Relaxed surfaces of Mn5Si3 (P63/mcm)

Miller indices refer to the conventional cell with roughly a = 6.9 Å, c = 4.8 Å. A slab's termination, or an adsorbate's site, needn't be the most stable one. Unless it was free, the lattice is the bulk crystal's, which may come from another functional.

A (11-22) slab with H added as an adsorbate (1 H, 50 Mn and 30 Si atoms, net moment 151.5 μB), relaxed in r2SCAN with the first 43 atoms held:
81
Lattice="8.468 0 0 0 12.057 0 0 0 23.3977" pbc="T T F"
Si 5.808 0 5.993
Mn 1.509 1.441 6.141
Mn 1.509 10.616 6.141
Si 5.157 3.648 6.264
Si 5.157 8.409 6.264
Mn 6.902 2.071 6.362
Mn 2.732 4.038 6.36
Mn 2.732 8.019 6.36
Mn 6.902 9.986 6.362
Si 0.354 3.596 6.624
Mn 4.941 6.028 6.649
Si 0.354 8.461 6.624
Mn 0.579 6.028 6.746
Si 8.192 0 6.972
Mn 4.209 1.471 7.088
Mn 4.209 10.586 7.088
Mn 6.963 4.539 7.94
Si 2.835 6.028 7.861
Mn 6.963 7.518 7.94
Si 2.322 2.413 8.291
Si 2.322 9.644 8.291
Mn 8.336 1.995 8.434
Mn 8.336 10.062 8.434
Mn 2.072 0 8.474
Mn 4.099 4.035 8.473
Mn 4.099 8.022 8.473
Mn 6.226 0 8.57
Si 5.953 2.419 8.679
Si 5.953 9.638 8.679
Mn 1.292 4.528 9.015
Mn 1.292 7.529 9.015
Si 5.409 6.028 9.099
Si 0.006 0 9.849
Mn 4.11 1.471 9.954
Mn 4.11 10.586 9.954
Si 7.882 3.613 10.221
Si 7.882 8.443 10.221
Mn 1.257 2.008 10.449
Mn 5.491 4.018 10.449
Mn 7.675 6.028 10.417
Mn 5.491 8.039 10.449
Mn 1.257 10.049 10.449
Mn 3.308 6.028 10.48
Si 3.102 3.615 10.677
Si 3.102 8.442 10.677
Mn 6.87 1.471 10.943
Mn 6.87 10.586 10.943
Si 2.507 0 11.05
Si 5.586 6.028 11.777
Mn 1.217 4.53 11.872
Mn 1.217 7.527 11.872
Si 5.03 2.424 12.222
Si 5.03 9.633 12.222
Mn 4.753 0 12.332
Mn 0.438 0 12.424
Mn 6.883 4.037 12.427
Mn 6.883 8.02 12.427
Mn 2.648 1.997 12.461
Mn 2.648 10.06 12.461
Si 0.192 2.417 12.61
Si 0.192 9.64 12.61
Mn 4.016 4.556 12.97
Si 8.149 6.028 13.025
Mn 4.016 7.501 12.97
Mn 6.772 1.468 13.803
Mn 6.772 10.589 13.803
Si 2.791 0 13.929
H 3.839 6.028 14.045
Mn 1.92 6.028 14.131
Mn 6.066 6.028 14.242
Si 2.143 3.59 14.259
Si 2.143 8.467 14.259
Mn 4.076 2.077 14.536
Mn 8.25 4.055 14.543
Mn 8.25 8.002 14.543
Mn 4.076 9.98 14.536
Si 5.843 3.639 14.644
Si 5.843 8.418 14.644
Mn 1.001 1.435 14.753
Mn 1.001 10.622 14.753
Si 5.173 0 14.903

A (11-22) slab with H added as an adsorbate (1 H, 50 Mn and 30 Si atoms, net moment 151.3 μB), relaxed in r2SCAN with the first 43 atoms held:
81
Lattice="8.468 0 0 0 12.057 0 0 0 23.3977" pbc="T T F"
Si 5.808 0 5.993
Mn 1.509 1.441 6.141
Mn 1.509 10.616 6.141
Si 5.157 3.648 6.264
Si 5.157 8.409 6.264
Mn 6.902 2.071 6.362
Mn 2.732 4.038 6.36
Mn 2.732 8.019 6.36
Mn 6.902 9.986 6.362
Si 0.354 3.596 6.624
Mn 4.941 6.028 6.649
Si 0.354 8.461 6.624
Mn 0.579 6.028 6.746
Si 8.192 0 6.972
Mn 4.209 1.471 7.088
Mn 4.209 10.586 7.088
Mn 6.963 4.539 7.94
Si 2.835 6.028 7.861
Mn 6.963 7.518 7.94
Si 2.322 2.413 8.291
Si 2.322 9.644 8.291
Mn 8.336 1.995 8.434
Mn 8.336 10.062 8.434
Mn 2.072 0 8.474
Mn 4.099 4.035 8.473
Mn 4.099 8.022 8.473
Mn 6.226 0 8.57
Si 5.953 2.419 8.679
Si 5.953 9.638 8.679
Mn 1.292 4.528 9.015
Mn 1.292 7.529 9.015
Si 5.409 6.028 9.099
Si 0.006 0 9.849
Mn 4.11 1.471 9.954
Mn 4.11 10.586 9.954
Si 7.882 3.613 10.221
Si 7.882 8.443 10.221
Mn 1.257 2.008 10.449
Mn 5.491 4.018 10.449
Mn 7.675 6.028 10.417
Mn 5.491 8.039 10.449
Mn 1.257 10.049 10.449
Mn 3.308 6.028 10.48
Si 3.101 3.615 10.68
Si 3.101 8.442 10.68
Mn 6.877 1.478 10.94
Mn 6.877 10.579 10.94
Si 2.519 0 11.054
Si 5.571 6.028 11.8
Mn 1.22 4.523 11.892
Mn 1.22 7.534 11.892
Si 5.025 2.426 12.212
Si 5.025 9.631 12.212
Mn 4.785 0 12.298
Mn 0.434 0 12.382
Mn 6.89 4.033 12.425
Mn 6.89 8.024 12.425
Mn 2.646 2.001 12.463
Mn 2.646 10.056 12.463
Si 0.209 2.404 12.642
Si 0.209 9.653 12.642
Mn 4.006 4.541 12.962
Si 8.146 6.028 13.042
Mn 4.006 7.516 12.962
Si 2.822 0 13.842
Mn 6.763 1.475 13.79
Mn 6.763 10.582 13.79
Mn 1.931 6.028 14.172
Mn 6.034 6.028 14.246
Si 2.138 3.571 14.276
Si 2.138 8.486 14.276
Mn 4.077 2.068 14.53
Mn 4.077 9.989 14.53
Si 5.815 3.651 14.63
Mn 8.238 4.042 14.555
Mn 8.238 8.015 14.555
Si 5.815 8.406 14.63
Mn 1.027 1.353 14.774
Mn 1.027 10.704 14.774
Si 5.175 0 14.892
H 0.748 0 15.868

A (11-22) slab with S added as an adsorbate (50 Mn, 1 S and 30 Si atoms, net moment 151 μB), relaxed in r2SCAN with the first 43 atoms held:
81
Lattice="8.468 0 0 0 12.057 0 0 0 23.3977" pbc="T T F"
Si 5.808 0 5.993
Mn 1.509 1.441 6.141
Mn 1.509 10.616 6.141
Si 5.157 3.648 6.264
Si 5.157 8.409 6.264
Mn 6.902 2.071 6.362
Mn 2.732 4.038 6.36
Mn 2.732 8.019 6.36
Mn 6.902 9.986 6.362
Si 0.354 3.596 6.624
Mn 4.941 6.028 6.649
Si 0.354 8.461 6.624
Mn 0.579 6.028 6.746
Si 8.192 0 6.972
Mn 4.209 1.471 7.088
Mn 4.209 10.586 7.088
Mn 6.963 4.539 7.94
Si 2.835 6.028 7.861
Mn 6.963 7.518 7.94
Si 2.322 2.413 8.291
Si 2.322 9.644 8.291
Mn 8.336 1.995 8.434
Mn 8.336 10.062 8.434
Mn 2.072 0 8.474
Mn 4.099 4.035 8.473
Mn 4.099 8.022 8.473
Mn 6.226 0 8.57
Si 5.953 2.419 8.679
Si 5.953 9.638 8.679
Mn 1.292 4.528 9.015
Mn 1.292 7.529 9.015
Si 5.409 6.028 9.099
Si 0.006 0 9.849
Mn 4.11 1.471 9.954
Mn 4.11 10.586 9.954
Si 7.882 3.613 10.221
Si 7.882 8.443 10.221
Mn 1.257 2.008 10.449
Mn 5.491 4.018 10.449
Mn 7.675 6.028 10.417
Mn 5.491 8.039 10.449
Mn 1.257 10.049 10.449
Mn 3.308 6.028 10.48
Si 3.102 3.614 10.679
Si 3.102 8.443 10.679
Mn 6.874 1.472 10.956
Mn 6.874 10.585 10.956
Si 2.533 0 11.061
Si 5.569 6.028 11.793
Mn 1.223 4.53 11.887
Mn 1.223 7.527 11.887
Si 5.032 2.421 12.233
Si 5.032 9.636 12.233
Mn 4.766 0 12.34
Mn 0.453 0 12.358
Mn 6.887 4.037 12.43
Mn 6.887 8.02 12.43
Mn 2.637 2.013 12.471
Mn 2.637 10.044 12.471
Si 0.184 2.415 12.615
Si 0.184 9.642 12.615
Mn 4.007 4.545 12.952
Si 8.141 6.028 13.035
Mn 4.007 7.512 12.952
Si 2.787 0 13.841
Mn 6.758 1.488 13.888
Mn 6.758 10.569 13.888
Mn 1.908 6.028 14.176
Mn 6.038 6.028 14.23
Si 2.158 3.609 14.28
Si 2.158 8.448 14.28
Mn 4.059 2.078 14.524
Mn 4.059 9.979 14.524
Si 5.784 3.68 14.632
Mn 8.236 4.05 14.554
Mn 8.236 8.007 14.554
Si 5.784 8.377 14.632
Mn 1.073 1.441 14.736
Mn 1.073 10.616 14.736
Si 5.031 0 14.95
S 7.913 0 15.521

A (11-22) slab (50 Mn and 30 Si atoms, net moment 152.1 μB), relaxed in r2SCAN with the first 43 atoms held:
80
Lattice="8.468 0 0 0 12.057 0 0 0 23.3977" pbc="T T F"
Si 5.808 0 5.993
Mn 1.509 1.441 6.141
Mn 1.509 10.616 6.141
Si 5.157 3.648 6.264
Si 5.157 8.409 6.264
Mn 6.902 2.071 6.362
Mn 2.732 4.038 6.36
Mn 2.732 8.019 6.36
Mn 6.902 9.986 6.362
Si 0.354 3.596 6.624
Mn 4.941 6.028 6.649
Si 0.354 8.461 6.624
Mn 0.579 6.028 6.746
Si 8.192 0 6.972
Mn 4.209 1.471 7.088
Mn 4.209 10.586 7.088
Mn 6.963 4.539 7.94
Si 2.835 6.028 7.861
Mn 6.963 7.518 7.94
Si 2.322 2.413 8.291
Si 2.322 9.644 8.291
Mn 8.336 1.995 8.434
Mn 8.336 10.062 8.434
Mn 2.072 0 8.474
Mn 4.099 4.035 8.473
Mn 4.099 8.022 8.473
Mn 6.226 0 8.57
Si 5.953 2.419 8.679
Si 5.953 9.638 8.679
Mn 1.292 4.528 9.015
Mn 1.292 7.529 9.015
Si 5.409 6.028 9.099
Si 0.006 0 9.849
Mn 4.11 1.471 9.954
Mn 4.11 10.586 9.954
Si 7.882 3.613 10.221
Si 7.882 8.443 10.221
Mn 1.257 2.008 10.449
Mn 5.491 4.018 10.449
Mn 7.675 6.028 10.417
Mn 5.491 8.039 10.449
Mn 1.257 10.049 10.449
Mn 3.308 6.028 10.48
Si 3.101 3.614 10.677
Si 3.101 8.443 10.677
Mn 6.872 1.473 10.944
Mn 6.872 10.584 10.944
Si 2.509 0 11.055
Si 5.573 6.028 11.798
Mn 1.224 4.529 11.883
Mn 1.224 7.528 11.883
Si 5.031 2.42 12.222
Si 5.031 9.637 12.222
Mn 4.762 0 12.328
Mn 0.437 0 12.423
Mn 6.885 4.036 12.425
Mn 6.885 8.021 12.425
Mn 2.648 1.998 12.464
Mn 2.648 10.059 12.464
Si 0.194 2.413 12.608
Si 0.194 9.644 12.608
Mn 4.016 4.539 12.956
Si 8.148 6.028 13.038
Mn 4.016 7.518 12.956
Mn 6.775 1.473 13.815
Mn 6.775 10.584 13.815
Si 2.791 0 13.918
Mn 1.936 6.028 14.152
Mn 6.042 6.028 14.248
Si 2.158 3.595 14.274
Si 2.158 8.462 14.274
Mn 4.074 2.068 14.542
Mn 8.248 4.038 14.541
Mn 8.248 8.019 14.541
Mn 4.074 9.989 14.542
Si 5.818 3.649 14.632
Si 5.818 8.408 14.632
Mn 1.007 1.44 14.754
Mn 1.007 10.617 14.754
Si 5.172 0 14.903
